Relaxed structures from a DFT study of Cl at the coincidence interface of Rh(111) with N-terminated TiN(111)

They can include metastable forms and reference structures, such as a clean host or a free molecule. Learned potentials proposed many of the starting structures, and made any amorphous part.

A slab (ClN52Rh96Ti39), relaxed in r2SCAN with the first 42 atoms held:
188
Lattice="10.7495 0 0 -5.3747 9.3093 0 0 0 32.72" pbc="T T F"
Ti 4.55 0.288 12.48
Ti 7.422 0.958 12.477
Ti -0.469 1.658 12.48
Ti 2.421 2.4 12.529
Ti 5.373 3.112 12.477
Ti 8.263 3.81 12.477
Ti 0.378 4.551 12.488
Ti 3.299 5.223 12.488
Ti 6.228 5.936 12.48
Ti -1.627 6.724 12.529
Ti 1.257 7.416 12.488
Ti 4.141 8.067 12.529
Ti -3.73 8.833 12.622
N 0.759 2.892 13.415
N 3.698 3.566 13.418
N -1.256 5.034 13.418
N 1.645 5.73 13.367
N 4.545 6.382 13.415
N -0.37 7.916 13.415
N 2.493 8.59 13.418
N 2.907 0.768 13.537
N 5.789 1.435 13.547
N 8.667 2.158 13.547
N 6.601 4.289 13.547
N -3.284 7.118 13.537
N 5.31 9.304 13.537
Rh 4.339 1.011 15.246
Rh 9.76 1.114 15.246
Rh 6.96 5.757 15.246
Rh 1.761 1.071 15.317
Rh 6.95 1.084 15.296
Rh 8.39 3.339 15.296
Rh 0.394 3.373 15.324
Rh 3.078 3.438 15.32
Rh 5.717 3.459 15.296
Rh -1.057 5.635 15.32
Rh 1.645 5.73 15.347
Rh 4.311 5.826 15.324
Rh -2.448 7.959 15.317
Rh 0.228 7.992 15.324
Rh 2.913 8.118 15.32
Rh 5.621 8.16 15.317
N 10.744 -0.001 6.518
N 2.882 0.715 6.518
N 5.777 1.432 6.506
N 8.675 2.147 6.506
N 0.817 2.861 6.507
N 3.711 3.578 6.507
N 6.606 4.3 6.506
N -1.251 5.016 6.507
N 1.645 5.73 6.5
N 4.543 6.447 6.507
N -3.317 7.166 6.518
N -0.426 7.881 6.507
N 2.475 8.595 6.507
Ti 9.091 0.479 7.276
Ti 1.231 1.195 7.285
Ti 4.124 1.907 7.276
Ti 7.02 2.627 7.264
Ti -0.836 3.346 7.268
Ti 2.056 4.058 7.265
Ti 4.949 4.774 7.268
Ti -2.906 5.494 7.276
Ti -0.009 6.209 7.265
Ti 2.887 6.922 7.265
Ti 5.779 7.639 7.285
Ti -2.076 8.355 7.285
Ti 0.82 9.07 7.268
N 4.533 0.24 8.817
N 7.434 0.954 8.805
N -0.419 1.667 8.817
N 2.467 2.384 8.816
N 5.364 3.104 8.805
N 8.26 3.822 8.804
N 0.406 4.534 8.805
N 3.3 5.255 8.805
N 6.195 5.973 8.817
N -1.664 6.691 8.817
N 1.228 7.401 8.805
N 4.132 8.115 8.816
N -3.73 8.833 8.833
Ti 5.792 1.431 9.93
Ti 8.669 2.161 9.931
Ti 0.806 2.869 9.93
Ti 3.71 3.557 9.934
Ti 6.597 4.288 9.93
Ti -1.271 5.028 9.934
Ti 1.644 5.73 9.909
Ti 4.541 6.434 9.93
Ti -0.414 7.887 9.93
Ti 2.494 8.606 9.934
Ti 10.748 0 9.969
Ti 2.88 0.712 9.969
Ti -3.319 7.17 9.968
N -0.843 3.338 11.146
N 2.056 4.056 11.124
N 4.96 4.772 11.145
N -0.011 6.21 11.125
N 2.889 6.923 11.124
N 0.816 9.08 11.146
N 9.082 0.483 11.16
N 1.233 1.186 11.185
N 4.131 1.912 11.16
N 7.019 2.627 11.16
N -2.906 5.485 11.16
N 5.786 7.645 11.185
N -2.085 8.358 11.186
Rh 0.302 0.336 17.486
Rh 3.018 0.277 17.487
Rh 5.673 0.285 17.487
Rh 8.346 0.321 17.489
Rh -1.029 2.629 17.488
Rh 1.678 2.629 17.504
Rh 4.358 2.628 17.488
Rh 7.018 2.625 17.511
Rh -2.4 4.928 17.487
Rh 0.306 4.947 17.509
Rh 2.99 4.961 17.508
Rh 5.663 4.962 17.486
Rh -1.058 7.246 17.504
Rh -3.763 7.264 17.485
Rh 1.635 7.279 17.508
Rh 4.309 7.31 17.503
Rh 0.299 1.844 19.668
Rh 2.991 1.843 19.687
Rh 5.673 1.846 19.681
Rh 8.357 1.848 19.68
Rh -1.05 4.179 19.683
Rh 1.643 4.176 19.694
Rh 4.331 4.175 19.683
Rh 7.015 4.177 19.678
Rh -2.393 6.504 19.689
Rh 0.294 6.507 19.696
Rh 2.987 6.507 19.696
Rh 5.676 6.506 19.677
Rh -3.73 8.827 19.68
Rh -1.05 8.831 19.68
Rh 1.641 8.833 19.686
Rh 4.329 8.831 19.688
Rh 1.636 1.076 21.882
Rh 4.327 1.07 21.893
Rh 7.023 1.074 21.896
Rh 9.712 1.08 21.878
Rh 0.296 3.395 21.877
Rh 2.984 3.397 21.888
Rh 5.673 3.397 21.889
Rh 8.36 3.399 21.889
Rh -1.045 5.722 21.894
Rh 1.64 5.723 21.894
Rh 4.327 5.724 21.885
Rh 7.013 5.726 21.886
Rh -2.392 8.058 21.895
Rh 0.302 8.055 21.887
Rh 2.989 8.06 21.895
Rh 5.672 8.057 21.889
Rh 0.297 0.298 24.06
Rh 3.001 0.284 24.101
Rh 5.673 0.293 24.066
Rh 8.344 0.287 24.101
Rh -1.047 2.624 24.059
Rh 1.638 2.623 24.059
Rh 4.327 2.619 24.064
Rh 7.014 2.623 24.066
Rh -2.394 4.954 24.064
Rh 0.293 4.972 24.104
Rh 2.982 4.95 24.067
Rh 5.669 4.95 24.063
Rh -3.735 7.278 24.064
Rh -1.045 7.28 24.065
Rh 1.64 7.28 24.069
Rh 4.327 7.277 24.064
Rh 0.298 1.848 26.213
Rh 2.978 1.859 26.218
Rh 5.674 1.885 26.214
Rh 8.368 1.86 26.221
Rh -1.051 4.16 26.219
Rh 1.648 4.162 26.219
Rh 4.33 4.174 26.218
Rh 7.018 4.174 26.22
Rh -2.421 6.483 26.212
Rh 3.019 6.484 26.213
Rh 5.674 6.502 26.218
Rh -3.746 8.833 26.218
Rh 4.344 8.832 26.22
Rh 0.299 6.454 26.259
Rh -1.086 8.855 26.26
Rh 1.685 8.855 26.259
Cl 0.295 8.053 28.094

A slab (ClN52Rh96Ti39), relaxed in r2SCAN with the first 42 atoms held:
188
Lattice="10.7495 0 0 -5.3747 9.3093 0 0 0 32.72" pbc="T T F"
Ti 4.55 0.288 12.48
Ti 7.422 0.958 12.477
Ti -0.469 1.658 12.48
Ti 2.421 2.4 12.529
Ti 5.373 3.112 12.477
Ti 8.263 3.81 12.477
Ti 0.378 4.551 12.488
Ti 3.299 5.223 12.488
Ti 6.228 5.936 12.48
Ti -1.627 6.724 12.529
Ti 1.257 7.416 12.488
Ti 4.141 8.067 12.529
Ti -3.73 8.833 12.622
N 0.759 2.892 13.415
N 3.698 3.566 13.418
N -1.256 5.034 13.418
N 1.645 5.73 13.367
N 4.545 6.382 13.415
N -0.37 7.916 13.415
N 2.493 8.59 13.418
N 2.907 0.768 13.537
N 5.789 1.435 13.547
N 8.667 2.158 13.547
N 6.601 4.289 13.547
N -3.284 7.118 13.537
N 5.31 9.304 13.537
Rh 4.339 1.011 15.246
Rh 9.76 1.114 15.246
Rh 6.96 5.757 15.246
Rh 1.761 1.071 15.317
Rh 6.95 1.084 15.296
Rh 8.39 3.339 15.296
Rh 0.394 3.373 15.324
Rh 3.078 3.438 15.32
Rh 5.717 3.459 15.296
Rh -1.057 5.635 15.32
Rh 1.645 5.73 15.347
Rh 4.311 5.826 15.324
Rh -2.448 7.959 15.317
Rh 0.228 7.992 15.324
Rh 2.913 8.118 15.32
Rh 5.621 8.16 15.317
N 10.744 -0.001 6.518
N 2.882 0.715 6.518
N 5.777 1.432 6.506
N 8.675 2.148 6.506
N 0.817 2.861 6.508
N 3.711 3.579 6.507
N 6.607 4.301 6.506
N -1.251 5.016 6.507
N 1.645 5.73 6.5
N 4.543 6.447 6.507
N -3.317 7.166 6.518
N -0.426 7.881 6.507
N 2.475 8.595 6.507
Ti 9.091 0.479 7.276
Ti 1.231 1.195 7.286
Ti 4.124 1.907 7.276
Ti 7.019 2.627 7.264
Ti -0.836 3.346 7.268
Ti 2.057 4.058 7.265
Ti 4.949 4.774 7.268
Ti -2.906 5.494 7.276
Ti -0.009 6.209 7.265
Ti 2.887 6.923 7.265
Ti 5.779 7.639 7.286
Ti -2.076 8.356 7.286
Ti 0.82 9.07 7.268
N 4.533 0.24 8.817
N 7.434 0.955 8.805
N -0.419 1.667 8.817
N 2.467 2.384 8.817
N 5.364 3.104 8.805
N 8.261 3.822 8.804
N 0.406 4.534 8.805
N 3.3 5.255 8.805
N 6.195 5.974 8.817
N -1.664 6.691 8.816
N 1.229 7.401 8.805
N 4.132 8.115 8.817
N -3.73 8.833 8.833
Ti 5.792 1.431 9.93
Ti 8.669 2.161 9.93
Ti 0.806 2.869 9.93
Ti 3.71 3.557 9.933
Ti 6.598 4.288 9.93
Ti -1.271 5.028 9.933
Ti 1.644 5.73 9.909
Ti 4.542 6.435 9.93
Ti -0.413 7.887 9.93
Ti 2.494 8.605 9.934
Ti 10.748 0 9.969
Ti 2.88 0.711 9.969
Ti -3.319 7.17 9.968
N -0.842 3.338 11.146
N 2.057 4.056 11.124
N 4.96 4.772 11.145
N -0.011 6.211 11.125
N 2.889 6.924 11.125
N 0.817 9.08 11.145
N 9.083 0.483 11.16
N 1.233 1.186 11.186
N 4.132 1.912 11.16
N 7.019 2.627 11.16
N -2.906 5.485 11.16
N 5.786 7.645 11.185
N -2.084 8.358 11.185
Rh 0.307 0.336 17.486
Rh 3.021 0.28 17.485
Rh 5.678 0.288 17.489
Rh 8.35 0.325 17.49
Rh -1.028 2.633 17.487
Rh 1.684 2.633 17.503
Rh 4.362 2.631 17.487
Rh 7.021 2.626 17.514
Rh -2.396 4.931 17.488
Rh 0.309 4.948 17.507
Rh 2.993 4.964 17.506
Rh 5.667 4.965 17.488
Rh -1.055 7.248 17.504
Rh -3.759 7.267 17.485
Rh 1.639 7.282 17.507
Rh 4.313 7.312 17.505
Rh 0.307 1.848 19.678
Rh 2.992 1.848 19.688
Rh 5.678 1.853 19.678
Rh 8.368 1.854 19.678
Rh -1.042 4.182 19.683
Rh 1.649 4.177 19.693
Rh 4.337 4.181 19.683
Rh 7.022 4.185 19.679
Rh -2.388 6.51 19.692
Rh 0.299 6.508 19.694
Rh 2.996 6.51 19.694
Rh 5.683 6.512 19.681
Rh -3.727 8.834 19.684
Rh -1.048 8.835 19.679
Rh 1.648 8.837 19.682
Rh 4.342 8.837 19.688
Rh 1.651 1.079 21.896
Rh 4.343 1.078 21.883
Rh 7.027 1.08 21.899
Rh 9.711 1.084 21.884
Rh 0.304 3.409 21.885
Rh 2.996 3.404 21.888
Rh 5.681 3.4 21.886
Rh 8.367 3.403 21.887
Rh -1.039 5.733 21.895
Rh 1.65 5.734 21.888
Rh 4.336 5.73 21.892
Rh 7.022 5.727 21.892
Rh -2.376 8.063 21.895
Rh 0.313 8.062 21.882
Rh 2.992 8.064 21.887
Rh 5.675 8.063 21.894
Rh 0.317 0.3 24.083
Rh 2.983 0.298 24.083
Rh 5.676 0.299 24.061
Rh 8.377 0.301 24.062
Rh -1.036 2.634 24.064
Rh 1.648 2.631 24.063
Rh 4.334 2.628 24.065
Rh 7.024 2.637 24.063
Rh -2.382 4.971 24.083
Rh 0.304 4.959 24.068
Rh 2.992 4.955 24.067
Rh 5.678 4.968 24.082
Rh -3.727 7.287 24.053
Rh -1.046 7.28 24.081
Rh 1.652 7.284 24.069
Rh 4.346 7.277 24.082
Rh 0.304 1.867 26.218
Rh 3.003 1.867 26.219
Rh 5.685 1.856 26.216
Rh 8.369 1.856 26.217
Rh 7.027 4.147 26.211
Rh -1.028 4.173 26.22
Rh 1.653 4.182 26.22
Rh 4.333 4.172 26.219
Rh 0.321 6.508 26.219
Rh 2.985 6.508 26.218
Rh 1.653 8.839 26.216
Rh -1.004 8.854 26.209
Rh 4.311 8.856 26.209
Rh -2.358 6.498 26.27
Rh 5.664 6.498 26.271
Rh -3.722 8.861 26.27
Cl -3.721 7.291 28.14

A slab (ClN52Rh95Ti39), relaxed in r2SCAN with the first 42 atoms held:
187
Lattice="10.7495 0 0 -5.3747 9.3093 0 0 0 32.72" pbc="T T F"
Ti 4.55 0.288 12.48
Ti 7.422 0.958 12.477
Ti -0.469 1.658 12.48
Ti 2.421 2.4 12.529
Ti 5.373 3.112 12.477
Ti 8.263 3.81 12.477
Ti 0.378 4.551 12.488
Ti 3.299 5.223 12.488
Ti 6.228 5.936 12.48
Ti -1.627 6.724 12.529
Ti 1.257 7.416 12.488
Ti 4.141 8.067 12.529
Ti -3.73 8.833 12.622
N 0.759 2.892 13.415
N 3.698 3.566 13.418
N -1.256 5.034 13.418
N 1.645 5.73 13.367
N 4.545 6.382 13.415
N -0.37 7.916 13.415
N 2.493 8.59 13.418
N 2.907 0.768 13.537
N 5.789 1.435 13.547
N 8.667 2.158 13.547
N 6.601 4.289 13.547
N -3.284 7.118 13.537
N 5.31 9.304 13.537
Rh 4.339 1.011 15.246
Rh 9.76 1.114 15.246
Rh 6.96 5.757 15.246
Rh 1.761 1.071 15.317
Rh 6.95 1.084 15.296
Rh 8.39 3.339 15.296
Rh 0.394 3.373 15.324
Rh 3.078 3.438 15.32
Rh 5.717 3.459 15.296
Rh -1.057 5.635 15.32
Rh 1.645 5.73 15.347
Rh 4.311 5.826 15.324
Rh -2.448 7.959 15.317
Rh 0.228 7.992 15.324
Rh 2.913 8.118 15.32
Rh 5.621 8.16 15.317
N 10.744 -0.001 6.518
N 2.882 0.715 6.518
N 5.777 1.432 6.506
N 8.675 2.148 6.506
N 0.817 2.861 6.507
N 3.711 3.579 6.506
N 6.607 4.301 6.506
N -1.251 5.017 6.506
N 1.645 5.73 6.5
N 4.543 6.448 6.507
N -3.317 7.166 6.518
N -0.426 7.881 6.507
N 2.475 8.595 6.506
Ti 9.091 0.48 7.276
Ti 1.231 1.195 7.286
Ti 4.124 1.907 7.276
Ti 7.019 2.627 7.264
Ti -0.835 3.346 7.268
Ti 2.057 4.058 7.264
Ti 4.949 4.774 7.267
Ti -2.906 5.494 7.276
Ti -0.009 6.209 7.265
Ti 2.886 6.923 7.264
Ti 5.779 7.639 7.285
Ti -2.076 8.356 7.286
Ti 0.82 9.07 7.268
N 4.533 0.24 8.817
N 7.434 0.955 8.804
N -0.419 1.667 8.817
N 2.467 2.384 8.817
N 5.364 3.104 8.804
N 8.261 3.822 8.804
N 0.405 4.534 8.805
N 3.3 5.255 8.805
N 6.195 5.974 8.817
N -1.664 6.691 8.817
N 1.229 7.401 8.805
N 4.132 8.115 8.816
N -3.73 8.833 8.833
Ti 5.792 1.431 9.93
Ti 8.668 2.162 9.93
Ti 0.806 2.869 9.93
Ti 3.71 3.557 9.933
Ti 6.598 4.288 9.93
Ti -1.27 5.028 9.933
Ti 1.644 5.73 9.909
Ti 4.542 6.435 9.93
Ti -0.414 7.887 9.93
Ti 2.494 8.606 9.933
Ti 10.748 0 9.969
Ti 2.88 0.711 9.969
Ti -3.319 7.17 9.968
N -0.842 3.339 11.145
N 2.056 4.056 11.124
N 4.96 4.772 11.145
N -0.011 6.21 11.124
N 2.889 6.924 11.124
N 0.817 9.08 11.146
N 9.083 0.483 11.16
N 1.233 1.186 11.185
N 4.132 1.912 11.16
N 7.019 2.627 11.16
N -2.906 5.486 11.16
N 5.786 7.645 11.185
N -2.085 8.359 11.185
Rh 0.306 0.338 17.485
Rh 3.021 0.282 17.486
Rh 5.676 0.288 17.486
Rh 8.35 0.326 17.486
Rh -1.028 2.635 17.486
Rh 1.685 2.634 17.503
Rh 4.363 2.631 17.486
Rh 7.022 2.629 17.51
Rh -2.395 4.935 17.49
Rh 0.313 4.947 17.508
Rh 2.995 4.965 17.507
Rh 5.667 4.965 17.488
Rh -1.057 7.246 17.506
Rh -3.76 7.269 17.495
Rh 1.638 7.282 17.506
Rh 4.313 7.314 17.503
Rh 0.308 1.851 19.678
Rh 2.996 1.853 19.689
Rh 5.679 1.854 19.681
Rh 8.369 1.853 19.677
Rh -1.036 4.177 19.681
Rh 1.652 4.177 19.7
Rh 4.337 4.178 19.684
Rh 7.021 4.177 19.678
Rh -2.38 6.506 19.691
Rh 0.309 6.509 19.692
Rh 2.995 6.51 19.694
Rh 5.678 6.509 19.685
Rh -3.725 8.843 19.688
Rh -1.04 8.841 19.677
Rh 1.651 8.839 19.682
Rh 4.34 8.839 19.686
Rh 1.655 1.073 21.887
Rh 4.336 1.075 21.894
Rh 7.027 1.082 21.889
Rh 9.717 1.086 21.884
Rh 0.312 3.412 21.895
Rh 2.992 3.408 21.895
Rh 5.682 3.41 21.897
Rh 8.37 3.41 21.887
Rh -1.035 5.733 21.884
Rh 1.653 5.729 21.899
Rh 4.345 5.732 21.883
Rh 7.035 5.735 21.877
Rh -2.376 8.05 21.88
Rh 0.311 8.059 21.884
Rh 2.995 8.061 21.887
Rh 5.681 8.062 21.895
Rh 0.312 0.314 24.055
Rh 2.988 0.327 24.088
Rh 5.681 0.307 24.062
Rh 8.372 0.306 24.057
Rh -1.025 2.642 24.064
Rh 4.323 2.638 24.069
Rh 7.023 2.633 24.063
Rh 1.65 2.66 24.106
Rh 0.332 4.946 24.119
Rh 2.968 4.942 24.112
Rh -2.383 4.967 24.052
Rh 5.656 4.953 24.085
Rh -3.73 7.289 24.06
Rh -1.04 7.286 24.052
Rh 1.652 7.274 24.069
Rh 4.334 7.279 24.055
Rh 0.271 1.825 26.198
Rh 2.992 1.812 26.246
Rh 5.715 1.84 26.215
Rh 8.371 1.861 26.219
Rh -1.071 4.185 26.197
Rh 4.377 4.21 26.247
Rh 7.037 4.188 26.216
Rh -2.373 6.508 26.209
Rh 0.292 6.543 26.196
Rh 5.685 6.519 26.211
Rh 3.007 6.562 26.199
Rh -3.729 8.833 26.21
Rh -1.034 8.829 26.216
Rh 1.651 8.839 26.219
Rh 4.337 8.842 26.214
Cl 3.134 3.329 28.044

A slab (ClN52Rh96Ti39), relaxed in r2SCAN with the first 42 atoms held:
188
Lattice="10.7495 0 0 -5.3747 9.3093 0 0 0 32.72" pbc="T T F"
Ti 4.55 0.288 12.48
Ti 7.422 0.958 12.477
Ti -0.469 1.658 12.48
Ti 2.421 2.4 12.529
Ti 5.373 3.112 12.477
Ti 8.263 3.81 12.477
Ti 0.378 4.551 12.488
Ti 3.299 5.223 12.488
Ti 6.228 5.936 12.48
Ti -1.627 6.724 12.529
Ti 1.257 7.416 12.488
Ti 4.141 8.067 12.529
Ti -3.73 8.833 12.622
N 0.759 2.892 13.415
N 3.698 3.566 13.418
N -1.256 5.034 13.418
N 1.645 5.73 13.367
N 4.545 6.382 13.415
N -0.37 7.916 13.415
N 2.493 8.59 13.418
N 2.907 0.768 13.537
N 5.789 1.435 13.547
N 8.667 2.158 13.547
N 6.601 4.289 13.547
N -3.284 7.118 13.537
N 5.31 9.304 13.537
Rh 4.339 1.011 15.246
Rh 9.76 1.114 15.246
Rh 6.96 5.757 15.246
Rh 1.761 1.071 15.317
Rh 6.95 1.084 15.296
Rh 8.39 3.339 15.296
Rh 0.394 3.373 15.324
Rh 3.078 3.438 15.32
Rh 5.717 3.459 15.296
Rh -1.057 5.635 15.32
Rh 1.645 5.73 15.347
Rh 4.311 5.826 15.324
Rh -2.448 7.959 15.317
Rh 0.228 7.992 15.324
Rh 2.913 8.118 15.32
Rh 5.621 8.16 15.317
Cl 2.875 0.714 4.754
N -0.006 0.014 6.523
N 2.883 0.714 6.455
N 5.768 1.441 6.511
N 8.673 2.147 6.501
N 0.814 2.847 6.514
N 3.725 3.571 6.512
N 6.609 4.303 6.5
N -1.249 5.013 6.502
N 1.651 5.72 6.497
N 4.549 6.457 6.503
N -3.303 7.17 6.524
N -0.438 7.872 6.514
N 2.464 8.594 6.502
Ti 9.072 0.48 7.283
Ti 1.158 1.215 7.349
Ti 4.182 1.96 7.338
Ti 7.029 2.634 7.273
Ti -0.846 3.349 7.277
Ti 2.062 4.054 7.273
Ti 4.96 4.789 7.275
Ti -2.904 5.483 7.284
Ti 0.001 6.192 7.273
Ti 2.887 6.922 7.267
Ti 5.78 7.644 7.293
Ti 0.816 9.067 7.276
Ti -2.056 8.28 7.352
N 4.523 0.242 8.803
N 7.435 0.952 8.793
N -0.415 1.667 8.798
N 2.47 2.375 8.804
N 5.362 3.1 8.783
N 8.26 3.821 8.789
N 0.409 4.536 8.794
N 3.3 5.254 8.795
N 6.192 5.974 8.806
N -1.665 6.694 8.796
N 1.228 7.402 8.795
N 4.133 8.114 8.807
N -3.724 8.84 8.82
Ti 5.798 1.426 9.946
Ti 8.677 2.16 9.936
Ti 0.808 2.876 9.946
Ti 6.592 4.279 9.936
Ti -1.276 5.037 9.939
Ti 1.644 5.734 9.909
Ti 4.54 6.433 9.929
Ti -0.408 7.894 9.948
Ti 2.497 8.605 9.934
Ti 2.88 0.713 9.966
Ti 3.706 3.559 9.951
Ti -3.325 7.168 9.983
Ti 5.376 9.301 9.985
N -0.843 3.339 11.144
N 2.056 4.058 11.125
N 4.959 4.772 11.145
N -0.011 6.21 11.124
N 2.889 6.923 11.123
N 0.819 9.079 11.148
N 9.082 0.484 11.16
N 1.232 1.188 11.187
N 4.133 1.913 11.162
N 7.021 2.628 11.159
N -2.904 5.484 11.159
N 5.785 7.644 11.187
N -2.084 8.357 11.187
Rh 0.3 0.332 17.486
Rh 3.015 0.276 17.486
Rh 5.671 0.283 17.487
Rh 8.344 0.319 17.489
Rh -1.034 2.628 17.488
Rh 1.677 2.628 17.505
Rh 4.355 2.625 17.488
Rh 7.015 2.623 17.511
Rh -2.402 4.925 17.487
Rh 0.303 4.943 17.508
Rh 2.987 4.959 17.509
Rh 5.661 4.96 17.488
Rh -1.06 7.244 17.503
Rh -3.766 7.262 17.484
Rh 1.632 7.276 17.508
Rh 4.306 7.308 17.504
Rh 0.295 1.84 19.678
Rh 2.983 1.84 19.688
Rh 5.668 1.844 19.679
Rh 8.357 1.845 19.68
Rh -1.052 4.172 19.683
Rh 1.639 4.168 19.695
Rh 4.327 4.171 19.683
Rh 7.012 4.173 19.679
Rh -2.398 6.5 19.687
Rh 0.29 6.502 19.694
Rh 2.985 6.503 19.695
Rh 5.673 6.503 19.678
Rh -3.737 8.826 19.681
Rh -1.054 8.828 19.678
Rh 1.638 8.829 19.684
Rh 4.328 8.83 19.689
Rh 1.637 1.069 21.892
Rh 4.327 1.065 21.889
Rh 7.014 1.069 21.892
Rh 9.7 1.071 21.889
Rh 0.292 3.398 21.887
Rh 2.982 3.394 21.891
Rh 5.668 3.393 21.891
Rh 8.353 3.396 21.892
Rh -1.052 5.722 21.89
Rh 1.637 5.723 21.891
Rh 4.322 5.719 21.887
Rh 7.008 5.721 21.888
Rh -2.394 8.049 21.891
Rh 0.297 8.05 21.888
Rh 5.667 8.05 21.891
Rh 2.981 8.052 21.891
Rh 0.292 0.292 24.069
Rh 2.979 0.29 24.069
Rh 5.667 0.29 24.069
Rh 8.356 0.292 24.07
Rh -1.053 2.62 24.069
Rh 1.633 2.618 24.068
Rh 4.321 2.615 24.069
Rh 7.009 2.618 24.07
Rh -2.399 4.948 24.069
Rh 0.289 4.947 24.073
Rh 2.978 4.944 24.073
Rh 5.664 4.945 24.068
Rh -3.742 7.274 24.069
Rh -1.053 7.274 24.068
Rh 1.636 7.274 24.073
Rh 4.322 7.272 24.068
Rh 0.293 1.842 26.222
Rh 2.982 1.841 26.222
Rh 5.669 1.843 26.223
Rh 8.354 1.843 26.223
Rh -1.051 4.169 26.223
Rh 1.637 4.168 26.222
Rh 4.325 4.169 26.223
Rh 7.012 4.168 26.223
Rh -2.395 6.496 26.222
Rh 0.293 6.497 26.222
Rh 2.982 6.497 26.222
Rh 5.668 6.496 26.222
Rh -3.738 8.824 26.222
Rh -1.05 8.825 26.222
Rh 1.637 8.825 26.224
Rh 4.324 8.825 26.222
